Relaxed surfaces of TiZr3Si6Te2In4 (P21/m)

Miller indices refer to the conventional cell with roughly a = 7.3 Å, b = 3.6 Å, c = 24.5 Å, beta = 94.3°. A slab's termination, or an adsorbate's site, needn't be the most stable one. Unless it was free, the lattice is the bulk crystal's, which may come from another functional.

A (001) slab (8 In, 12 Si, 4 Te, 2 Ti and 6 Zr atoms), relaxed in r2SCAN+rVV10 with the first 18 atoms held:
32
Lattice="3.6454 0 0 0 7.3022 0 0 0 37.105" pbc="T T F"
In 0.911 1.834 13.201
In 0.911 5.484 13.208
Te 2.734 0.001 15.515
Te 2.734 3.651 15.529
Zr 0.911 1.817 16.913
Zr 0.911 5.485 16.912
Si 0.911 0 19.033
Si 2.734 1.796 19.018
Si 0.911 3.652 18.996
Si 2.734 5.502 19.017
Ti 2.734 0 21.073
Zr 2.734 3.651 21.116
Si 0.911 1.709 21.777
Si 0.911 5.592 21.777
Si 2.734 1.71 23.344
Si 2.734 5.593 23.343
Ti 0.911 0 24.047
Zr 0.911 3.651 24.004
In 2.734 3.664 7.333
In 2.734 7.301 7.346
In 0.911 1.838 9.325
In 0.911 5.476 9.336
In 2.734 0.007 11.216
In 2.734 3.657 11.226
Si 2.734 0 26.089
Si 0.911 1.798 26.102
Si 2.734 3.652 26.126
Si 0.911 5.505 26.103
Zr 2.734 1.816 28.22
Zr 2.734 5.487 28.222
Te 0.911 0.001 29.649
Te 0.911 3.651 29.628

A (210) slab (40 In, 60 Si, 20 Te, 10 Ti and 30 Zr atoms), relaxed in r2SCAN+rVV10:
160
Lattice="10.3188 0 0 -1.3023 24.4473 0 0 0 28.8269" pbc="T T F"
Si 5.865 3.347 7.724
Si 8.319 3.496 7.681
Si 2.033 2.894 8.414
Te 9.731 6.678 8.353
Si 2.061 0.553 8.499
Si 7.114 1.249 8.482
Te 4.467 6.79 8.479
In 5.79 10.728 8.643
Zr 9.788 1.561 8.833
Zr 7.082 5.569 8.842
Ti 4.408 1.698 8.93
Zr 1.944 5.586 8.989
Te 1.924 18.14 9.006
Te 7.092 18.089 9.018
In 0.746 9.336 9.347
In 8.634 11.213 9.29
Si 4.389 21.836 9.26
In 0.392 13.388 9.41
In 5.35 13.711 9.438
In 8.064 14.993 9.398
In 2.966 11.48 9.462
In 2.769 15.224 9.639
Si 4.42 24.126 9.6
Zr -0.665 19.157 9.714
Zr 4.525 19.191 9.66
Si -0.621 23.623 9.839
Zr 6.993 23.244 9.887
Ti 1.97 23.201 10.008
Si 8.409 3.596 10.134
Si 5.79 3.631 10.167
Si 0.591 3.589 10.294
Si 3.319 3.626 10.318
In 4.497 9.048 10.981
Si 0.614 21.133 10.961
Si 8.395 21.118 10.996
Si 3.075 21.037 11.126
Si 5.89 21.05 11.121
Si 9.782 0.774 11.346
Si 4.446 0.851 11.259
Ti 1.942 1.523 11.266
Zr 7.098 1.514 11.36
Zr 9.68 5.69 11.407
Zr 4.514 5.769 11.418
Te 1.905 7.093 11.443
Te 7.134 7.096 11.355
In 6.541 11.352 11.679
In 9.3 9.604 11.919
Te -0.656 17.432 11.95
Te 4.491 17.488 11.957
In 9.115 13.12 12.057
In 6.725 15.145 12.125
Zr 1.9 18.853 12.109
Zr 7.095 18.859 12.104
In 1.691 11.352 12.201
In 4.073 13.443 12.196
In 1.307 14.852 12.252
Zr 4.482 23.058 12.415
Si 1.832 23.707 12.424
Ti -0.652 23.03 12.456
Si 7.149 23.674 12.546
Si 0.648 3.54 12.718
Si 3.217 3.594 12.722
Si 5.817 3.598 12.721
Si 8.408 3.562 12.729
Si 0.599 20.869 13.525
Si 3.212 20.836 13.573
Si 5.819 20.863 13.594
Si 8.38 20.888 13.551
Si 1.853 0.778 13.744
Si 7.177 0.738 13.917
Zr 4.519 1.422 13.874
Ti 9.671 1.455 13.856
In 4.342 10.905 13.946
Zr 1.934 5.627 14.087
Zr 7.098 5.622 14.072
Te 9.663 6.942 14.142
Te 4.531 6.991 14.147
In 7.139 9.261 14.137
In 1.87 8.995 14.185
In 6.959 13 14.327
In -0.518 11.31 14.5
In 4.57 15.315 14.642
In -0.698 15.049 14.69
Te 1.909 17.32 14.68
Te 7.097 17.368 14.684
Zr 4.507 18.683 14.74
Zr -0.657 18.688 14.755
In 2.099 13.405 14.881
Si -0.736 23.572 14.91
Zr 1.922 22.888 14.953
Ti 7.088 22.855 14.971
Si 4.588 23.532 15.082
Si 0.622 3.447 15.233
Si 5.842 3.441 15.302
Si 8.379 3.422 15.276
Si 3.229 3.474 15.253
Si 0.624 20.713 16.106
Si 3.224 20.716 16.105
Si 8.352 20.748 16.097
Si 5.793 20.77 16.109
Si 9.611 0.636 16.281
Si 4.608 0.603 16.403
Zr 1.959 1.252 16.412
Ti 7.093 1.28 16.37
In 5.133 9.458 16.575
In 2.368 10.867 16.631
In 4.75 12.958 16.626
Zr 4.541 5.457 16.718
Zr 9.665 5.451 16.723
In -0.284 9.165 16.702
In 7.645 11.19 16.77
Te 1.95 6.822 16.87
Te 7.097 6.878 16.877
In 7.46 14.706 16.907
In -0.1 12.958 17.148
Te 4.535 17.217 17.384
Zr 1.927 18.541 17.409
Zr 7.079 18.62 17.42
Te -0.694 17.214 17.472
Zr -0.658 22.796 17.467
Si 6.977 23.536 17.481
Ti 4.499 22.787 17.561
Si 1.994 23.459 17.568
Si 0.551 3.26 17.706
Si 3.365 3.273 17.701
Si 8.365 3.192 17.831
In 1.944 15.262 17.846
Si 5.827 3.177 17.866
Si 3.122 20.684 18.509
Si 5.85 20.722 18.533
Si 0.651 20.679 18.659
Si 8.35 20.714 18.693
Ti 4.471 1.109 18.819
Zr 9.767 1.067 18.94
Si 7.062 0.687 18.988
Zr 7.106 5.153 19.113
Si 2.021 0.184 19.227
Zr 1.916 5.119 19.167
In 3.672 9.086 19.188
In 8.695 9.317 19.429
In 1.09 10.599 19.389
In 6.048 10.922 19.417
In 3.475 12.83 19.364
In 8.125 13.098 19.536
In 5.695 14.974 19.48
Si 2.052 2.474 19.567
Te 4.517 6.171 19.82
Te 9.667 6.221 19.809
Zr 4.497 18.724 19.838
Ti 2.033 22.612 19.897
Zr -0.641 18.741 19.985
Zr 6.972 22.749 19.994
In 0.651 13.582 20.184
Te 1.974 17.52 20.348
Si -0.673 23.061 20.345
Si 4.379 23.757 20.328
Si 4.408 21.416 20.413
Te 7.029 17.632 20.474
Si 8.44 20.814 21.146
Si 0.576 20.963 21.102

A (212) slab (40 In, 60 Si, 20 Te, 10 Ti and 30 Zr atoms), relaxed in r2SCAN+rVV10 with the first 64 atoms held:
160
Lattice="10.3188 0 0 3.849 25.2529 0 0 0 28.0741" pbc="T T F"
In 7.084 13.901 11.795
In 12.239 13.897 11.79
Ti 4.493 23.981 11.786
Zr 9.652 24.022 11.797
Si 6.99 24.682 11.887
Si 12.314 24.64 12.045
In 4.503 15.708 12.272
In 9.661 15.715 12.273
Zr 4.506 5.957 12.359
Zr 9.677 5.953 12.37
Si 8.365 21.642 12.503
Si 5.764 21.669 12.488
Si 10.962 21.658 12.524
Si 13.524 21.678 12.512
Te 1.931 7.306 12.721
Te 7.091 7.292 12.718
Te 12.237 17.947 12.859
Te 7.077 17.961 12.862
Si 0.644 3.575 13.069
Si 3.206 3.595 13.056
Si 5.802 3.611 13.077
Si 8.404 3.584 13.093
Zr 4.491 19.3 13.21
Zr 9.662 19.296 13.221
In 4.506 9.538 13.307
In 9.665 9.544 13.308
Si 1.854 0.613 13.535
Si 7.178 0.571 13.693
Zr 4.516 1.231 13.783
Ti 9.675 1.272 13.794
In 1.929 11.356 13.79
In 7.084 11.352 13.785
In 4.508 13.241 14.289
In 9.664 13.237 14.284
Ti 12.236 23.321 14.28
Zr 7.076 23.362 14.291
Si 4.415 24.022 14.381
Si 9.738 23.98 14.539
In 12.246 15.048 14.766
In 7.086 15.055 14.767
Zr 1.93 5.297 14.853
Zr 7.101 5.293 14.864
Si 5.79 20.982 14.997
Si 8.386 20.998 15.018
Si 10.949 21.018 15.006
Si 13.507 21.009 14.982
Te 4.516 6.632 15.212
Te 9.674 6.646 15.215
Te 4.501 17.301 15.356
Te 9.661 17.287 15.353
Si 0.63 2.935 15.55
Si 5.828 2.924 15.586
Si 8.387 2.915 15.562
Si 3.227 2.951 15.571
Zr 7.086 18.636 15.715
Zr 12.234 18.64 15.704
In 1.931 8.878 15.801
In 7.089 8.885 15.802
Si 13.446 25.206 16.029
Si 8.451 25.164 16.187
Zr 1.94 0.571 16.277
Ti 7.1 0.612 16.288
In 4.509 10.692 16.279
In 9.672 10.696 16.284
Te 7.073 19.82 7.53
Te 12.229 19.801 7.538
Si 5.883 4.446 8.198
Si 8.322 4.637 8.206
Zr 9.653 20.764 8.341
Si 2.064 1.539 8.365
Zr 4.492 20.717 8.369
Si 7.117 2.218 8.476
Si 9.574 23.47 8.522
In 4.537 10.745 8.599
In 9.572 10.846 8.554
Si 2.017 3.863 8.764
Zr 9.786 2.468 8.905
In 12.225 12.522 8.924
In 7.036 12.651 8.922
Ti 4.419 2.562 9.001
Si 5.731 0.43 9.234
Si 4.528 25.145 9.348
In 4.432 14.42 9.426
In 9.673 14.416 9.422
Ti 7.12 24.672 9.443
Zr 12.155 24.734 9.366
Te 4.483 7.568 9.562
Te 9.714 7.64 9.64
In 7.073 16.292 9.588
In 12.195 16.343 9.601
Zr 7.101 6.398 9.834
Zr 1.927 6.441 9.973
Si 5.76 22.426 9.997
Si 13.55 22.405 10.019
Si 8.216 22.311 10.143
Si 11.063 22.315 10.14
Te 4.493 18.6 10.247
Te 9.65 18.643 10.269
Si 5.791 4.197 10.628
Si 8.417 4.18 10.612
Si 3.322 4.181 10.744
Si 10.902 4.169 10.739
In 1.863 9.899 10.66
Zr 7.056 19.968 10.667
Zr 12.246 19.972 10.678
In 7.105 10.145 10.864
Si 4.453 1.229 11.102
Si 9.792 1.137 11.18
Ti 1.944 1.9 11.25
Zr 7.103 1.858 11.342
In 4.417 11.937 11.44
In 9.752 11.945 11.436
In 12.159 12.648 16.638
In 7.176 12.656 16.635
Zr 4.489 22.735 16.733
Ti 9.648 22.693 16.824
Si 12.119 23.456 16.895
Si 7.14 23.364 16.972
In 4.487 14.448 17.21
Si 8.271 20.412 17.33
Si 11.009 20.424 17.335
Zr 4.536 4.625 17.407
Zr 9.665 4.621 17.397
In 9.729 14.694 17.414
Si 5.801 20.396 17.447
Si 3.176 20.413 17.462
Te 1.943 5.95 17.805
Te 7.099 5.993 17.827
Si 0.53 2.278 17.934
Si 3.376 2.282 17.932
Si 5.832 2.167 18.078
Si 8.361 2.188 18.055
Zr 9.665 18.152 18.101
Zr 4.491 18.195 18.24
Te 12.197 16.953 18.434
In 4.519 8.301 18.486
In 9.716 8.25 18.473
Te 7.109 17.025 18.512
In 7.161 10.173 18.648
Ti 8.321 25.174 18.631
In 1.919 10.177 18.652
Si 10.914 24.701 18.726
Zr 13.605 25.112 18.708
Si 5.861 24.163 18.841
Ti 7.173 22.031 19.073
In 4.556 11.942 19.152
In 9.686 12.071 19.151
Zr 12.125 22.125 19.169
Si 9.575 20.73 19.31
In 12.339 13.747 19.52
In 7.055 13.848 19.475
Si 2.018 1.123 19.552
Si 4.475 22.375 19.598
Zr 1.939 3.829 19.733
Zr 7.1 3.876 19.705
Si 9.528 23.054 19.709
Si 3.27 19.956 19.868
Si 5.709 20.147 19.876
Te 4.519 4.773 20.544
Te 9.681 4.792 20.536

A (21-1) slab (40 In, 60 Si, 20 Te, 10 Ti and 30 Zr atoms), relaxed in r2SCAN+rVV10:
160
Lattice="10.3188 0 0 -3.878 24.4462 0 0 0 28.8391" pbc="T T F"
Te -0.619 17.756 8.444
Si 1.904 23.875 8.396
Te 4.529 17.724 8.459
Si 1.856 21.577 8.451
Si 3.217 2.986 8.642
Si 5.663 3.083 8.597
Si -3.09 23.264 8.633
In 3.203 10.339 8.798
Zr 4.467 22.768 8.846
Te 7.103 6.3 8.94
Zr 1.965 18.919 8.971
Ti -0.565 22.888 8.962
Te 1.855 6.468 9.063
In 5.502 14.659 9.124
Zr 7.101 18.836 9.05
Si 9.757 2.692 9.239
In 8.147 13.064 9.326
In 2.794 13.385 9.301
In 6.046 10.908 9.411
In 0.211 14.906 9.355
Si 4.395 0.928 9.616
Zr 4.451 5.266 9.556
In 8.471 9.024 9.65
In 0.384 11.178 9.563
Si 9.774 0.405 9.713
Zr -0.666 5.343 9.696
Zr 7.176 1.296 9.897
Ti 1.862 1.261 9.954
Si -1.962 20.951 10.088
Si 5.849 20.878 10.18
Si 3.334 20.825 10.323
Si 0.475 20.863 10.277
Si 3.196 3.428 11.042
Si 5.801 3.452 11.03
Si 0.721 3.425 11.154
Si 8.349 3.445 11.168
Si -0.685 23.736 11.221
In 1.902 8.916 11.31
Zr 1.926 22.996 11.273
Te 7.11 17.344 11.448
Te 1.922 17.414 11.426
Ti -3.224 22.955 11.371
Si 4.605 23.638 11.358
Zr -0.66 18.78 11.461
Zr 4.534 18.751 11.478
In 3.956 11.273 11.77
In 4.167 15.1 11.823
Te 4.527 7.027 11.899
Te -0.68 7.045 12.003
In 6.54 13.072 11.978
In -1.261 14.812 11.99
Zr 7.087 5.637 12.077
Zr 1.91 5.678 12.07
In 1.511 13.409 12.072
In 6.727 9.58 12.189
In -0.883 11.339 12.306
Si 1.846 0.809 12.431
Zr 4.533 1.456 12.446
Ti 9.675 1.473 12.414
Si 7.178 0.812 12.539
Si -1.956 20.936 12.668
Si 0.643 20.915 12.715
Si 3.248 20.929 12.74
Si 5.821 20.946 12.7
Si 5.819 3.649 13.604
Si 8.377 3.632 13.595
Si 0.621 3.654 13.585
Si 3.221 3.668 13.593
Si -3.306 23.737 13.77
Ti 4.512 23.049 13.871
Zr -0.643 23.095 13.864
Si 2.015 23.77 13.915
In 1.766 11.072 14.085
Zr 1.942 18.88 14.09
Zr 7.106 18.886 14.113
In 4.391 13.19 14.241
Te -0.65 17.524 14.175
Te 4.535 17.553 14.178
In 2.001 15.516 14.307
In 4.554 9.462 14.428
In 7.055 15.254 14.411
In -0.712 9.2 14.532
In 7.217 11.526 14.598
Zr -0.652 5.837 14.749
Zr 4.502 5.83 14.726
Te 1.939 7.192 14.664
Te 7.073 7.163 14.661
In -0.477 13.644 14.754
Si 9.594 0.946 14.925
Zr 1.933 1.621 14.975
Ti 7.096 1.667 14.968
Si 4.596 0.979 15.069
Si -1.932 21.048 15.246
Si 3.231 21.084 15.244
Si 5.79 21.067 15.235
Si 0.668 21.063 15.254
Si 0.646 3.802 16.124
Si 5.787 3.77 16.139
Si 8.361 3.787 16.099
Si 3.245 3.78 16.171
Si 4.43 23.904 16.301
Ti 1.933 23.244 16.425
Zr -3.243 23.26 16.393
Si -0.557 23.907 16.408
In 2.172 13.377 16.533
In 4.881 15.136 16.65
In 2.55 9.905 16.849
In -0.222 11.307 16.767
Te 1.969 17.671 16.836
Zr -0.621 19.038 16.769
Zr 4.521 19.079 16.762
In 5.068 11.644 16.861
Te 7.081 17.689 16.94
In 7.441 9.616 17.016
In 7.652 13.443 17.069
Zr 1.95 5.937 17.378
Zr 7.074 5.965 17.361
Te -0.633 7.302 17.413
Te 4.498 7.372 17.391
Si 7.004 1.078 17.481
Ti 4.513 1.761 17.468
In -0.612 15.801 17.529
Si 1.975 0.98 17.618
Zr 9.682 1.72 17.566
Si 0.568 21.291 17.685
Si 3.259 21.271 17.671
Si -1.907 21.288 17.797
Si 5.807 21.265 17.81
Si 8.274 3.891 18.517
Si 0.814 3.853 18.562
Si 5.759 3.839 18.659
Si 3.251 3.765 18.751
Zr 4.433 23.42 18.942
Ti -0.573 23.455 18.885
Zr 1.956 19.373 19.143
Si 1.834 24.312 19.126
In 3.137 15.692 19.189
Si -3.105 23.788 19.223
In 0.906 13.538 19.276
Zr 7.158 19.45 19.284
In 5.562 13.808 19.428
In 1.078 9.81 19.484
In -1.504 11.332 19.538
In 3.462 11.652 19.514
Si 1.851 22.024 19.601
In 6.106 10.057 19.715
Zr 4.507 5.88 19.789
Te -0.565 18.248 19.776
Ti 1.854 1.829 19.878
Zr -0.676 5.798 19.868
Te 4.505 18.417 19.899
Zr 7.141 1.948 19.993
In -1.913 14.377 20.041
Si 4.38 1.452 20.206
Si 5.945 21.633 20.242
Si -1.928 21.731 20.197
Si 9.704 0.841 20.443
Si 9.752 3.14 20.389
Te 1.909 6.961 20.395
Te 7.079 6.992 20.38

A (21-3) slab (40 In, 60 Si, 20 Te, 10 Ti and 30 Zr atoms), relaxed in r2SCAN+rVV10 with the first 64 atoms held:
160
Lattice="10.3188 0 0 1.2895 25.2475 0 0 0 28.0665" pbc="T T F"
Ti 4.524 2.918 11.784
Zr 9.683 2.876 11.794
In 1.945 12.999 11.789
In 7.1 12.994 11.786
Si 7.022 2.217 11.884
Si 2.026 2.259 12.042
In 4.522 11.18 12.267
In 9.681 11.187 12.264
Zr 9.674 20.937 12.349
Zr 4.527 20.939 12.361
Si 0.677 5.239 12.526
Si 3.235 5.22 12.51
Si 5.798 5.231 12.489
Si 8.394 5.255 12.5
Te 1.941 19.6 12.708
Te 7.102 19.587 12.713
Te 1.947 8.95 12.86
Te 7.107 8.937 12.864
Si 8.372 23.298 13.046
Si 3.251 23.306 13.083
Si 5.813 23.317 13.062
Si 10.973 23.282 13.072
Zr 4.522 7.598 13.211
Zr 9.693 7.6 13.223
In 4.526 17.357 13.305
In 9.687 17.35 13.308
Si 5.733 1.031 13.53
Si 0.738 1.073 13.688
Ti 3.235 0.371 13.789
Zr 8.395 0.413 13.778
In 1.948 15.543 13.786
In 7.104 15.538 13.783
Zr 7.107 3.534 14.289
Ti 1.948 3.576 14.278
In 4.525 13.652 14.281
In 9.688 13.657 14.283
Si 4.446 2.875 14.378
Si 9.769 2.916 14.537
In 1.947 11.838 14.761
In 7.105 11.844 14.759
Zr 7.099 21.595 14.844
Zr 1.951 21.596 14.856
Si 0.66 5.877 15.004
Si 3.222 5.889 14.983
Si 5.818 5.913 14.994
Si 8.42 5.897 15.021
Te 4.526 20.245 15.207
Te 9.685 20.258 15.203
Te 4.532 9.595 15.358
Te 9.69 9.608 15.354
Si 5.796 23.956 15.54
Si 8.398 23.939 15.567
Si 3.238 23.975 15.557
Si 10.994 23.964 15.578
Zr 1.946 8.256 15.705
Zr 7.118 8.258 15.717
In 1.951 18.015 15.8
In 7.111 18.008 15.802
Si 3.157 1.689 16.024
Si 8.481 1.73 16.183
Ti 0.66 1.029 16.283
Zr 5.819 1.071 16.272
In 4.528 16.195 16.278
In 9.692 16.201 16.28
Te 7.039 7.027 7.5
Te 1.967 7.089 7.543
Si 0.526 3.712 7.721
Si 8.405 3.601 7.781
Zr 9.655 6.06 8.237
Si 0.63 0.031 8.279
Zr 4.505 6.184 8.377
Si 4.558 3.459 8.451
In 4.53 16.051 8.55
In 9.68 16.071 8.562
Si 7.242 24.772 8.599
Si 1.871 23.01 8.776
In 1.944 14.309 8.923
In 7.106 14.281 8.92
Zr 4.483 24.314 8.928
Ti 9.765 24.432 9.012
Si 9.562 1.77 9.138
Si 4.618 1.291 9.336
Zr 2.012 2.2 9.362
Ti 7.031 2.18 9.388
In 4.51 12.445 9.422
In 9.699 12.463 9.413
In 1.923 10.546 9.572
In 7.123 10.582 9.568
Te 4.522 19.255 9.634
Te 9.692 19.263 9.634
Zr 1.948 20.477 9.931
Si 8.369 4.531 10.039
Si 0.66 4.557 10.039
Zr 7.106 20.425 10
Si 3.184 4.588 10.171
Si 5.894 4.552 10.152
Te 9.674 8.239 10.235
Te 4.527 8.305 10.298
Si 8.364 22.754 10.524
Zr 1.945 6.936 10.649
Zr 7.092 6.919 10.63
Si 5.854 22.706 10.608
Si 10.804 22.71 10.712
In 1.947 16.85 10.797
In 7.11 16.842 10.782
Si 3.336 22.687 10.754
Si 8.357 0.479 11.044
Si 3.333 0.437 11.205
Zr 1.938 25.026 11.248
Ti 7.106 25 11.347
In 4.531 14.944 11.427
In 9.685 14.937 11.426
In 1.942 14.251 16.64
In 7.107 14.258 16.64
Ti 9.685 4.195 16.719
Zr 4.535 4.169 16.818
Si 1.851 3.51 16.862
Si 7.145 3.468 17.023
Si 3.137 6.508 17.313
In 4.526 12.345 17.27
In 9.682 12.353 17.284
Si 5.988 6.485 17.355
Zr 4.529 22.259 17.417
Zr 9.7 22.276 17.436
Si 8.428 6.441 17.542
Si 0.619 6.489 17.458
Te 1.946 20.89 17.768
Te 7.118 20.956 17.831
Si 3.289 24.607 17.895
Si 10.898 24.643 17.914
Si 5.813 24.638 18.028
Si 8.423 24.663 18.027
Zr 4.525 8.717 18.135
Zr 9.686 8.77 18.067
Te 1.951 9.94 18.432
Te 7.1 9.932 18.433
In 4.55 18.649 18.495
In 9.669 18.613 18.498
In 1.963 16.75 18.645
Zr 3.171 1.747 18.704
Ti 8.472 1.767 18.679
Si 0.566 2.657 18.731
In 7.093 16.732 18.654
Si 5.94 2.177 18.928
Ti 7.027 4.763 19.055
Zr 1.99 4.88 19.138
In 4.529 14.886 19.143
In 9.686 14.914 19.146
Si 4.602 6.185 19.291
Si 9.549 4.423 19.467
In 1.943 13.144 19.517
In 7.111 13.124 19.505
Si 0.625 0.488 19.616
Zr 1.968 23.011 19.689
Si 4.553 3.916 19.788
Zr 7.137 23.135 19.829
Si 4.657 0.235 20.346
Si 7.097 0.346 20.285
Te 4.506 22.106 20.524
Te 9.753 22.168 20.567

A (21-1) slab (40 In, 60 Si, 20 Te, 10 Ti and 30 Zr atoms), relaxed in r2SCAN+rVV10:
160
Lattice="10.3188 0 0 -3.878 24.4462 0 0 0 26.9992" pbc="T T F"
Te -0.644 17.827 7.507
Te 4.526 17.834 7.507
Si 3.19 2.984 7.725
Si 8.479 3.01 7.676
Si 5.704 3.089 7.658
Si 1.81 23.446 7.689
Si 0.674 3.005 7.758
Si -3.17 23.443 7.84
In 3.246 10.42 7.853
Zr 4.515 22.838 7.948
Ti -0.659 22.841 8.038
Te 7.107 6.458 8.098
Te 1.908 6.595 8.156
In 5.604 14.82 8.239
Zr 1.942 18.81 8.185
Zr 7.093 18.827 8.199
In -2.09 13.178 8.429
In 2.913 13.452 8.439
In 6.056 11.086 8.527
In 0.339 15.007 8.452
Si 4.377 0.801 8.596
Zr -0.618 5.223 8.572
Zr 4.466 5.254 8.567
Si 9.707 0.822 8.692
In 0.435 11.257 8.674
In 8.45 9.137 8.781
Zr 7.04 1.176 8.976
Ti 1.891 1.183 9.058
Si -1.943 20.918 9.244
Si 0.625 20.881 9.232
Si 3.221 20.858 9.274
Si 5.835 20.894 9.291
Si 3.2 3.416 10.122
Si 5.781 3.417 10.09
Si 8.423 3.381 10.12
Si 0.639 3.375 10.154
In 1.912 8.896 10.288
Si -0.682 23.682 10.323
Si 4.634 23.687 10.427
Ti -3.218 22.953 10.484
Zr 1.939 22.99 10.482
Te 1.921 17.389 10.599
Te 7.102 17.36 10.591
Zr -0.662 18.787 10.585
Zr 4.52 18.774 10.592
Te 4.532 7 10.949
In 3.959 11.265 10.88
In 4.216 15.164 10.946
Te -0.673 6.987 10.959
Zr 1.92 5.649 11.11
Zr 7.098 5.605 11.092
In 6.585 13.137 11.093
In -1.173 14.868 11.089
In 1.593 13.458 11.199
In 6.688 9.593 11.266
In -0.906 11.435 11.37
Si 1.85 0.771 11.518
Zr 4.518 1.439 11.498
Ti 9.682 1.467 11.482
Si 7.177 0.799 11.634
Si -1.959 20.927 11.782
Si 0.642 20.905 11.787
Si 3.243 20.928 11.821
Si 5.802 20.947 11.803
Si 0.623 3.641 12.641
Si 8.383 3.614 12.641
Si 5.828 3.638 12.655
Si 3.223 3.664 12.651
Si -3.312 23.72 12.864
Zr -0.653 23.096 12.969
Ti 4.503 23.062 12.968
Si 2.013 23.761 13.025
In 1.753 11.071 13.15
Zr 1.94 18.885 13.245
Zr 7.092 18.884 13.232
In 4.393 13.216 13.318
Te -0.65 17.548 13.312
Te 4.521 17.576 13.321
In -0.72 9.19 13.46
In 4.513 9.415 13.488
In 7.095 15.301 13.512
In 2.009 15.526 13.539
Te 7.087 7.141 13.678
Te 1.939 7.168 13.687
In 7.215 11.5 13.681
Zr -0.65 5.831 13.754
Zr 4.516 5.833 13.767
In -0.463 13.645 13.849
Si 9.595 0.955 13.975
Zr 1.943 1.62 14.03
Ti 7.105 1.654 14.032
Si 4.602 0.996 14.135
Si -1.934 21.052 14.349
Si 5.781 21.078 14.344
Si 0.666 21.075 14.358
Si 3.225 21.103 14.358
Si 0.648 3.811 15.212
Si 3.249 3.789 15.217
Si 5.807 3.769 15.197
Si 8.365 3.789 15.178
Si 4.432 23.917 15.365
Ti 1.927 23.249 15.517
Zr -3.228 23.277 15.501
Si -0.561 23.945 15.481
In 2.195 13.281 15.629
In 4.92 15.123 15.733
In -0.304 11.258 15.8
In 2.462 9.848 15.911
In 5.024 11.579 15.906
Zr -0.63 19.067 15.889
Zr 4.511 19.112 15.907
Te 1.962 17.729 16.04
In 7.393 9.553 16.053
In 7.649 13.451 16.119
Te 7.077 17.716 16.05
Zr 1.952 5.93 16.414
Zr 7.088 5.942 16.407
Te -0.631 7.328 16.4
Te 4.507 7.357 16.408
Zr 9.669 1.726 16.517
Ti 4.507 1.763 16.515
Si 6.975 1.03 16.572
Si 1.971 1.034 16.676
In -0.622 15.821 16.711
Si 0.651 21.342 16.845
Si -1.91 21.3 16.877
Si 3.185 21.335 16.88
Si 5.827 21.3 16.909
Si 5.773 3.822 17.708
Si 8.388 3.858 17.725
Si 0.665 3.835 17.767
Si 3.232 3.798 17.756
Ti -0.602 23.534 17.941
Zr 4.568 23.54 18.023
In 3.158 15.579 18.218
In 0.855 13.459 18.325
Si 1.901 23.895 18.307
Zr 1.907 19.493 18.427
Zr 7.142 19.462 18.432
Si -3.087 23.915 18.403
In 0.95 9.709 18.547
In 5.552 13.63 18.472
In -1.624 11.264 18.56
In 3.38 11.538 18.57
Zr -0.653 5.906 18.815
Zr 4.516 5.889 18.8
In 6.004 9.896 18.76
Te -0.618 18.121 18.844
Te 4.501 18.258 18.901
Ti 1.948 1.875 18.962
Zr 7.093 1.878 19.051
In -1.957 14.296 19.146
Si 4.459 1.273 19.159
Si 0.616 21.711 19.241
Si 9.798 1.271 19.31
Si 5.905 21.627 19.341
Si -1.901 21.732 19.274
Si 3.129 21.706 19.323
Te 1.933 6.889 19.493
Te 7.082 6.883 19.492
